Relaxed crystal structures

Mg2In2Se5 (P-3m1), relaxed in r2SCAN:
{"group": "P-3m1", "cell": {"a": 4.042, "c": 16.705}, "sites": [["Mg", "2d", "1/3", "2/3", 0.0945], ["In", "2d", "1/3", "2/3", 0.6761], ["Se", "1a", 0, 0, 0], ["Se", "2d", "1/3", "2/3", 0.3977], ["Se", "2d", "1/3", "2/3", 0.8259]]}

LiMgInO3 (Imm2), relaxed in r2SCAN:
{"group": "Imm2", "cell": {"a": 3.099, "b": 4.265, "c": 9.291}, "sites": [["Li", "2a", 0, 0, 0], ["Mg", "2a", 0, 0, 0.3484], ["In", "2a", 0, 0, 0.6731], ["O", "2b", 0, 0.5, 0.0069], ["O", "2b", 0, 0.5, 0.3398], ["O", "2b", 0, 0.5, 0.6937]]}

AgMgInSe3 (C2221), relaxed in r2SCAN:
{"group": "C222_1", "cell": {"a": 17.698, "b": 6.127, "c": 6.071}, "sites": [["Ag", "4a", 0.4102, 0, 0], ["Mg", "4a", 0.7516, 0, 0], ["In", "4a", 0.0821, 0, 0], ["Se", "4b", 0, 0.7488, 0.25], ["Se", "8c", 0.1703, 0.244, 0.239]]}

AgMgInTe3 (Cm), relaxed in r2SCAN:
{"group": "Cm", "cell": {"a": 15.19, "b": 4.585, "c": 6.497, "beta": 115.45}, "sites": [["Ag", "2a", 0, 0, 0], ["Mg", "2a", 0.3357, 0, 0.3306], ["In", "2a", 0.6645, 0, 0.6442], ["Te", "2a", 0.1665, 0, 0.9103], ["Te", "2a", 0.4976, 0, 0.2384], ["Te", "2a", 0.8346, 0, 0.5756]]}
